Relaxed surfaces of GeCo2Al (P-6m2)

Miller indices refer to the conventional cell with roughly a = 2.8 Å, c = 7.3 Å. A slab's termination, or an adsorbate's site, needn't be the most stable one. Unless it was free, the lattice is the bulk crystal's, which may come from another functional.

A (10-10) slab (5 Al, 10 Co and 5 Ge atoms, net moment 0.3 μB), relaxed in r2SCAN with the first 8 atoms held:
20
Lattice="2.7854 0 0 0 7.3718 0 0 0 24.473" pbc="T T F"
Co 0 1.785 10.226
Co 0 5.587 10.226
Ge 0 0 11.834
Al 0 3.686 11.834
Co 1.393 1.785 12.639
Co 1.393 5.587 12.639
Ge 1.393 0 14.247
Al 1.393 3.686 14.247
Ge 0 7.261 6.859
Al 0 3.748 7.089
Co 1.393 1.785 7.687
Co 1.393 5.577 7.905
Ge 1.393 0.05 9.359
Al 1.393 3.657 9.463
Co 0 5.562 14.838
Co 0 1.804 14.915
Al 0 3.8 16.699
Co 1.393 1.851 16.847
Co 1.393 5.805 16.758
Ge 0 0.136 17.592

A (10-11) slab (5 Al, 10 Co and 5 Ge atoms, net moment 0.6 μB), relaxed in r2SCAN with the first 8 atoms held:
20
Lattice="2.7854 0 0 1.3927 7.7565 0 0 0 24.546" pbc="T T F"
Ge 1.393 6.256 10.449
Co 2.785 4.31 10.658
Al 2.785 2.003 11.595
Co 2.785 7.702 11.768
Ge 2.785 5.506 12.742
Co 1.393 3.56 12.951
Al 1.393 1.253 13.888
Co 1.393 6.952 14.061
Al 2.785 3.39 7.155
Co 1.393 1.404 7.416
Ge 2.785 6.904 7.845
Co 1.393 5.009 8.42
Al 1.393 2.724 9.42
Co 2.785 0.639 9.461
Co 2.785 2.864 15.05
Ge 1.393 4.789 15.174
Co 2.785 6.385 16.175
Al 2.785 0.607 16.313
Co 1.393 2.619 16.961
Ge 2.785 4.51 17.708

A (20-21) slab (9 Al, 18 Co and 9 Ge atoms, net moment 0.3 μB), relaxed in r2SCAN with the first 14 atoms held:
36
Lattice="2.7854 0 0 1.3927 14.9397 0 0 0 24.6429" pbc="T T F"
Co 2.785 4.995 10.491
Al 1.393 10.523 10.581
Co 2.785 8.517 11.067
Ge 1.393 14.161 11.176
Co 2.785 12.27 11.681
Al 2.785 2.859 11.771
Co 1.393 0.852 12.258
Ge 2.785 6.496 12.366
Co 1.393 4.605 12.872
Al 2.785 10.134 12.961
Co 1.393 8.127 13.448
Ge 2.785 13.771 13.557
Co 1.393 11.88 14.062
Al 1.393 2.469 14.152
Al 2.785 3.59 7.16
Ge 2.785 7.173 7.474
Co 1.393 1.657 7.693
Co 1.393 5.342 8.208
Al 2.785 10.94 8.27
Ge 2.785 14.448 8.472
Co 1.393 8.92 8.559
Co 1.393 12.664 9.324
Al 1.393 3.23 9.504
Co 2.785 1.184 9.852
Ge 1.393 6.94 9.945
Co 2.785 0.503 14.531
Ge 1.393 6.156 14.869
Co 2.785 4.255 15.031
Al 1.393 9.784 15.46
Co 2.785 7.858 15.619
Co 2.785 11.778 15.974
Co 1.393 0.382 16.448
Al 2.785 2.343 16.659
Ge 1.393 13.477 16.836
Co 1.393 4.38 16.957
Ge 2.785 6.324 17.462

A (10-12) slab (6 Al, 12 Co and 6 Ge atoms, net moment 0.9 μB), relaxed in r2SCAN with the first 8 atoms held:
24
Lattice="2.7854 0 0 0 8.8102 0 0 0 24.4804" pbc="T T F"
Co 1.393 7.221 11.047
Co 0 2.914 11.111
Al 0 0.442 11.415
Ge 1.393 4.847 11.415
Co 1.393 1.593 13.129
Co 0 5.9 13.065
Ge 0 3.526 13.434
Al 1.393 7.931 13.434
Ge 1.393 7.415 7.024
Co 1.393 0.895 7.217
Co 0 5.329 7.224
Al 0 2.902 7.303
Co 0 8.505 8.988
Co 1.393 4.177 9.059
Al 1.393 1.736 9.45
Ge 0 6.223 9.379
Co 1.393 4.589 15.027
Co 0 0.277 15.153
Ge 1.393 2.163 15.545
Al 0 6.593 15.451
Co 0 3.437 16.96
Co 1.393 7.951 16.955
Al 1.393 5.382 17.482
Ge 0 1.035 17.775
